Relaxed structures from a DFT study of the reaction O-H* + O-Hf(C5H5)(NMe2)2* → (O)2Hf(C5H5)(NMe2)* + HNMe2 (later ligand exchange; following O-H* + HfCp(NMe2)3 → O-Hf(C5H5)(NMe2)2* + HNMe2; the grafted Hf is bonded to two O and one OH of the surface) on hydroxylated monoclinic ZrO2(001), with 7.5 bridging OH per nm²

They can include metastable forms and reference structures, such as a clean host or a free molecule. Learned potentials proposed many of the starting structures, and made any amorphous part.

A slab (C7H25HfNO72Zr32), relaxed in r2SCAN+rVV10 with the first 36 atoms held:
138
Lattice="10.2553 0 0 0 10.4642 0 0 0 27.5" pbc="T T F"
H 3.344 1.965 6.001
H 8.471 1.965 6.001
H 3.344 7.197 6
H 8.47 7.197 6.002
O 3.894 1.322 6.456
O 9.021 1.323 6.457
O 3.894 6.554 6.456
O 9.021 6.554 6.456
H 0.603 0.282 6.557
H 5.73 0.278 6.562
H 0.602 5.511 6.561
H 5.73 5.51 6.561
O 4.349 3.903 6.783
O 9.478 3.904 6.783
O 4.349 9.136 6.783
O 9.477 9.136 6.783
O 1.222 0.825 7.076
O 6.349 0.824 7.078
O 1.222 6.057 7.077
O 6.349 6.056 7.077
Zr 3.026 5.014 7.702
Zr 8.153 5.014 7.702
Zr 3.026 10.246 7.702
Zr 8.154 10.246 7.702
Zr 5.121 2.435 7.93
Zr 10.249 2.435 7.93
Zr 5.122 7.667 7.93
Zr 10.249 7.667 7.93
O 1.74 3.493 8.247
O 6.868 3.492 8.246
O 1.74 8.725 8.247
O 6.868 8.724 8.246
O 3.649 1.244 9.036
O 8.777 1.244 9.037
O 3.649 6.476 9.036
O 8.777 6.476 9.036
O 4.07 3.925 9.342
O 9.196 3.926 9.333
O 4.071 9.158 9.333
O 9.195 9.154 9.34
O 0.862 1.636 9.844
O 5.988 1.64 9.839
O 0.861 6.868 9.84
O 5.99 6.867 9.854
Zr 2.5 2.797 10.242
Zr 7.619 2.807 10.238
Zr 2.496 8.029 10.23
Zr 7.627 8.03 10.246
Zr 4.761 0.227 10.668
Zr 9.883 0.222 10.674
Zr 4.767 5.448 10.691
Zr 9.883 5.455 10.672
O 1.314 4.287 10.987
O 6.432 4.271 11.02
O 1.304 9.504 10.991
O 6.443 9.517 10.987
O 3.188 1.328 11.62
O 8.309 1.337 11.623
O 3.183 6.57 11.636
O 8.311 6.561 11.643
O 3.658 3.872 11.93
O 8.786 3.883 11.899
O 3.656 9.114 11.9
O 8.784 9.092 11.933
O 0.396 0.922 12.553
O 5.541 0.936 12.558
O 0.405 6.159 12.561
O 5.516 6.155 12.594
Zr 2.084 4.989 12.863
Zr 7.245 5.001 12.915
Zr 2.086 10.241 12.85
Zr 7.223 10.213 12.872
Zr 4.382 2.422 13.333
Zr 9.443 2.436 13.292
Zr 9.449 7.61 13.345
Zr 4.331 7.673 13.288
O 0.892 3.532 13.658
O 5.999 3.597 13.742
O 0.858 8.786 13.705
O 5.993 8.786 13.669
O 2.767 1.299 14.199
O 7.891 1.286 14.209
O 2.734 6.538 14.25
O 7.885 6.534 14.264
O 3.214 3.985 14.505
O 8.402 3.981 14.47
O 3.196 9.228 14.467
O 8.343 9.188 14.514
O 10.189 1.732 15.272
O 5.046 1.772 15.346
O 5.006 7.033 15.316
O 10.237 6.965 15.364
Zr 1.656 8.052 15.543
Zr 1.653 2.75 15.555
Zr 6.835 7.986 15.605
Zr 6.915 2.815 15.656
Zr 3.791 0.23 15.833
Zr 8.909 0.213 15.825
Zr 3.864 5.437 15.768
Zr 8.898 5.354 16.116
O 0.535 9.707 16.376
O 5.591 9.665 16.433
O 0.575 4.275 16.506
O 5.55 4.454 16.455
H 6.241 10.378 16.659
O 7.496 1.183 16.761
O 2.427 1.304 16.782
H 6.227 5.113 16.766
O 7.337 6.481 16.778
H 1.155 10.341 16.793
O 2.473 6.45 16.917
O 8.001 3.83 16.965
O 2.946 9.053 17.041
O 8.098 9.07 17.025
O 2.953 3.868 17.091
H 3.609 8.441 17.373
H 3.565 3.245 17.494
H 9.534 7.979 17.918
H 7.689 9.288 17.866
Hf 1.473 5.155 18.087
N 9.74 5.895 18.344
H 0.895 7.521 18.427
C 10.073 7.308 18.585
H 7.772 5.965 19.11
H 8.533 4.378 19.157
H 4.4 4.749 19.314
C 8.717 5.442 19.291
H 2.669 2.705 19.636
H 9.876 7.593 19.624
C 3.405 4.817 19.731
C 2.495 3.739 19.899
C 2.776 5.991 20.191
H 3.201 6.985 20.183
H 9.031 5.637 20.324
C 1.308 4.255 20.463
C 1.483 5.647 20.638
H 0.42 3.691 20.705
H 0.755 6.327 21.048
